Relaxed surfaces of HgCd3Se8 (R-3)

Miller indices refer to the conventional cell with roughly a = 9.4 Å, c = 11.5 Å. A slab's termination, or an adsorbate's site, needn't be the most stable one. Unless it was free, the lattice is the bulk crystal's, which may come from another functional.

A (10-11) slab (6 Cd, 2 Hg and 16 Se atoms), relaxed in r2SCAN+rVV10 with the first 12 atoms held:
24
Lattice="6.6595 0 0 0.0211 6.6594 0 0 0 25.7524" pbc="T T F"
Se 2.693 0.719 10.512
Se 0.722 4.007 10.503
Hg 0.021 0.021 11.203
Cd 3.361 3.351 11.203
Se 6.001 2.695 11.903
Se 4.03 5.982 11.893
Se 2.685 2.676 13.849
Se 0.749 5.998 13.875
Cd 3.361 0.032 14.533
Cd 0.042 3.361 14.533
Se 5.995 0.724 15.191
Se 4.059 4.047 15.216
Se 0.684 5.78 7.049
Se 2.691 2.458 7.063
Cd 0.198 3.174 7.986
Cd 3.163 6.509 7.99
Se 5.959 0.546 8.382
Se 4.046 3.875 8.427
Se 2.654 0.571 17.299
Se 0.738 3.881 17.311
Cd 3.584 3.173 17.729
Hg 6.403 6.481 17.777
Se 6.061 2.486 18.693
Se 3.943 5.798 18.71

A (10-11) slab (12 Cd, 4 Hg and 32 Se atoms), relaxed in r2SCAN+rVV10:
48
Lattice="9.4029 0 0 0 9.4328 0 0 0 27.6988" pbc="T T F"
Se 6.923 2.572 7.457
Hg 6.583 4.977 7.524
Se 1.76 7.81 7.649
Se 6.573 7.466 7.677
Se 0.519 0.37 7.786
Cd 4.223 8.377 8.101
Se 3.637 4.726 9.662
Se 8.759 0.021 9.82
Se 9.368 5.636 9.766
Se 4.718 0.918 9.853
Cd 7.134 2.523 10.054
Cd 6.972 6.946 10.355
Cd 2.199 6.967 10.617
Cd 2.48 2.471 10.708
Se 5.572 4.641 11.033
Se 9.374 3.7 11.143
Se 1.157 0.031 11.313
Se 4.707 8.402 11.257
Se 7.028 1.417 13.09
Se 7.952 7.042 13.071
Se 2.348 6.048 13.218
Se 3.378 2.324 13.262
Hg 4.867 4.726 13.744
Cd 9.307 4.703 13.779
Cd 4.798 9.386 13.92
Hg 9.237 9.364 13.955
Se 1.323 2.332 14.437
Se 2.354 8.042 14.481
Se 7.076 3.24 14.609
Se 6.152 7.047 14.628
Se 3.544 4.626 16.386
Se 9.397 5.688 16.441
Se 4.731 0.956 16.556
Se 8.533 0.016 16.666
Cd 2.222 2.186 16.991
Cd 2.502 7.122 17.082
Cd 7.133 7.143 17.344
Cd 6.97 2.134 17.644
Se 9.386 3.739 17.846
Se 5.346 4.636 17.879
Se 4.736 8.454 17.933
Se 1.064 9.363 18.037
Cd 0.479 5.712 19.598
Se 4.182 4.287 19.913
Se 7.531 6.624 20.021
Se 2.941 6.279 20.05
Se 7.182 2.084 20.241
Hg 7.521 9.112 20.175

A (2-1-13) slab (12 Cd, 4 Hg and 32 Se atoms), relaxed in r2SCAN+rVV10 with the first 18 atoms held:
48
Lattice="6.6595 0 0 0.0211 14.8721 0 0 0 26.0478" pbc="T T F"
Cd 3.361 4.473 11.07
Hg 0.042 11.909 11.07
Se 4.03 10.976 11.375
Se 2.685 7.143 11.644
Se 5.995 4.798 11.969
Se 0.722 0.914 12.229
Cd 3.361 0.014 12.561
Cd 0.042 7.45 12.561
Se 6.022 13.986 12.894
Se 0.749 10.103 13.154
Se 4.059 7.757 13.479
Se 2.714 3.925 13.747
Hg 0.042 2.991 14.052
Cd 3.383 10.427 14.052
Se 4.03 2.058 14.357
Se 2.706 13.098 14.626
Se 6.016 10.752 14.951
Se 0.743 6.869 15.211
Se 0.72 13.171 7.056
Se 4.373 11.089 7.591
Se 5.823 14.849 7.557
Se 2.668 7.009 7.852
Se 6.592 11.248 8.328
Cd 3.465 13.532 8.343
Se 4.153 5.231 8.375
Se 2.682 1.28 8.629
Hg 6.64 6.347 8.77
Cd 0.085 1.366 9.65
Cd 3.756 8.723 9.603
Se 6.347 8.595 10.041
Se 0.712 4.057 10.175
Se 4.043 1.799 10.506
Se 2.655 12.828 10.83
Se 5.961 5.098 15.807
Cd 3.243 5.838 15.76
Cd 0.157 13.271 15.781
Se 0.781 1.083 16.196
Se 4.078 13.844 16.438
Se 2.594 9.599 16.664
Cd 3.506 1.861 16.965
Hg 6.319 8.921 16.958
Se 3.917 7.843 17.533
Cd 0.557 3.837 17.728
Se 3.029 4.226 18.006
Cd 3.503 11.714 17.968
Se 6.043 1.533 18.087
Se 0.842 12.662 18.373
Se 5.978 10.906 18.886

A (3-1-21) slab (12 Cd, 4 Hg and 32 Se atoms), relaxed in r2SCAN+rVV10 with the first 18 atoms held:
48
Lattice="6.6595 0 0 -0.0634 14.9098 0 0 0 26.2442" pbc="T T F"
Se 5.953 5.045 11.041
Se 3.975 12.481 11.023
Se 5.98 1.138 11.304
Se 3.967 8.62 11.271
Cd 3.34 1.468 12.205
Hg -0.021 8.923 12.205
Se 0.701 1.799 13.105
Se 2.651 9.226 13.139
Se 2.642 5.366 13.387
Se 0.664 12.802 13.369
Cd 0 4.448 13.692
Cd 3.298 11.902 13.692
Se 4.017 3.529 13.997
Se 5.932 11.003 14.015
Se 3.945 14.578 14.245
Se 5.958 7.096 14.279
Cd 3.319 7.427 15.179
Hg -0.042 14.882 15.179
Se 4.518 13.599 6.622
Se 0.764 1.054 7.159
Se 2.461 8.482 7.405
Se 6.532 13.817 7.782
Se 3.99 6.708 7.902
Cd 3.258 0.407 7.971
Cd 6.409 7.906 8.225
Se 5.892 10.497 8.22
Se 4.13 2.899 8.27
Hg 0.091 2.715 9.207
Cd 3.288 10.308 9.242
Se 2.683 3.349 10.102
Se 0.651 10.857 10.095
Cd 3.413 5.996 10.541
Se 0.718 6.839 10.471
Se 2.587 14.335 10.459
Cd 6.554 13.436 10.729
Se 2.719 0.355 16.114
Se 0.643 7.793 16.125
Se 2.492 11.09 16.265
Se 0.775 3.621 16.389
Cd 3.625 3.132 16.638
Cd 6.341 10.463 16.632
Se 5.986 1.887 17.104
Se 3.892 9.363 17.101
Hg 6.011 5.683 17.219
Se 3.539 5.626 17.53
Se 5.908 13.001 17.485
Cd 3.043 13.189 17.843
Se 0.814 13.443 19.228

A (0001) slab (18 Cd, 6 Hg and 48 Se atoms), relaxed in r2SCAN+rVV10 with the first 32 atoms held:
72
Lattice="9.4029 0 0 0 16.2864 0 0 0 25.9511" pbc="T T F"
Cd 0 2.714 11.047
Hg 4.701 2.714 11.047
Cd 2.351 6.786 11.047
Cd 7.052 6.786 11.047
Hg 0 10.858 11.047
Cd 4.701 10.858 11.047
Cd 2.351 14.929 11.047
Cd 7.052 14.929 11.047
Se 0 0 11.789
Se 4.701 8.143 11.789
Se 5.683 0.54 12.6
Se 2.328 2.951 12.6
Se 6.093 4.652 12.6
Se 0.982 8.684 12.6
Se 7.029 11.094 12.6
Se 1.392 12.795 12.6
Se 8.011 3.491 13.351
Se 2.374 5.192 13.351
Se 8.421 7.603 13.351
Se 3.31 11.635 13.351
Se 7.075 13.335 13.351
Se 3.72 15.746 13.351
Se 0 0 14.162
Se 4.701 8.143 14.162
Cd 2.351 1.357 14.904
Cd 7.052 1.357 14.904
Hg 0 5.429 14.904
Cd 4.701 5.429 14.904
Cd 2.351 9.5 14.904
Cd 7.052 9.5 14.904
Cd 0 13.572 14.904
Hg 4.701 13.572 14.904
Se 4.753 12.844 8.1
Se 9.082 6.828 8.328
Se 6.101 10.928 8.367
Hg 0.009 0.005 8.491
Hg 5.158 8.463 8.489
Se 2.502 8.494 8.735
Se 6.859 0.334 8.771
Se 1.537 2.088 8.785
Se 5.71 5.891 8.756
Se 1.072 13.935 8.755
Se 8.095 8.727 9.278
Se 3.678 4.956 9.434
Se 3.369 0.796 9.523
Se 7.051 2.564 9.531
Se 2.343 10.678 9.51
Se 8.466 12.953 9.514
Se 0.03 5.513 10.24
Se 4.715 13.575 10.343
Se 4.7 2.713 15.715
Se 9.402 10.851 15.717
Se 0.903 3.235 16.461
Se 7.053 5.741 16.459
Se 1.445 7.309 16.454
Se 5.608 11.376 16.459
Se 2.35 13.885 16.467
Se 6.148 15.447 16.461
Se 8.518 1.931 17.314
Se 3.468 6.414 17.307
Se 6.815 7.94 17.315
Se 3.821 10.072 17.318
Se 8.173 14.553 17.316
Se 2.109 16.085 17.32
Cd 4.517 0.75 17.868
Cd 6.489 3.536 17.871
Cd 3.095 3.85 17.868
Cd 9.22 8.901 17.868
Cd 1.793 11.682 17.875
Cd 7.799 11.994 17.87
Se 4.7 2.713 19.598
Se 0.002 10.856 19.601
